Relaxed structures: Zr2CdC

Superlattices of Zr2CdC and Hf2CdC were built with (001) interfaces. Each has n planes of Zr and then n of Hf, and n was varied. Indices refer to the conventional cell of the ordered crystal (Cmcm). Each stands free: its atoms and lattice relaxed, so the two kinds of layer share one in-plane lattice. The two pure crystals are given unstrained, in the same structure.

Zr2CdC (Cmcm), relaxed in r2SCAN (VASP):
{"group": "Cmcm", "cell": {"a": 3.322, "b": 18.305, "c": 4.683}, "sites": [["C", "4c", 0, 0.3009, 0.25], ["Cd", "4c", 0, 0.4564, 0.75], ["Zr", "4c", 0, 0.1159, 0.75], ["Zr", "4c", 0, 0.2877, 0.75]]}

Zr2CdC (Cmcm), relaxed in PBEsol (Quantum ESPRESSO):
{"group": "Cmcm", "cell": {"a": 3.289, "b": 18.05, "c": 4.643}, "sites": [["C", "4c", 0, 0.301, 0.25], ["Cd", "4c", 0, 0.4562, 0.75], ["Zr", "4c", 0, 0.1149, 0.75], ["Zr", "4c", 0, 0.2878, 0.75]]}

HfZrCdC (Amm2), 1 + 1 superlattice, relaxed in PBEsol (Quantum ESPRESSO):
{"group": "Amm2", "cell": {"a": 4.609, "b": 3.268, "c": 17.988}, "sites": [["C", "2a", 0, 0, 0.6997], ["C", "2b", 0.5, 0, 0.3008], ["Cd", "2a", 0, 0, 0.4557], ["Cd", "2b", 0.5, 0, 0.5435], ["Hf", "2b", 0.5, 0, 0.7123], ["Hf", "2b", 0.5, 0, 0.8843], ["Zr", "2a", 0, 0, 0.1153], ["Zr", "2a", 0, 0, 0.2884]]}

HfZrCdC (C2/m), 2 + 2 superlattice, relaxed in PBEsol (Quantum ESPRESSO):
{"group": "C2/m", "cell": {"a": 17.998, "b": 3.266, "c": 9.22, "beta": 90.0}, "sites": [["C", "4i", 0.1995, 0.5, 0.1269], ["C", "4i", 0.1995, 0.5, 0.6232], ["Cd", "4i", 0.044, 0.5, 0.3761], ["Cd", "4i", 0.0441, 0.5, 0.8738], ["Hf", "4i", 0.1163, 0, 0.623], ["Hf", "4i", 0.2122, 0.5, 0.3754], ["Zr", "4i", 0.1149, 0, 0.127], ["Zr", "4i", 0.2117, 0.5, 0.8746]]}

Hf2CdC (Cmcm), relaxed in PBEsol (Quantum ESPRESSO):
{"group": "Cmcm", "cell": {"a": 3.247, "b": 17.923, "c": 4.575}, "sites": [["C", "4c", 0, 0.3002, 0.25], ["Cd", "4c", 0, 0.4559, 0.75], ["Hf", "4c", 0, 0.1159, 0.75], ["Hf", "4c", 0, 0.2881, 0.75]]}
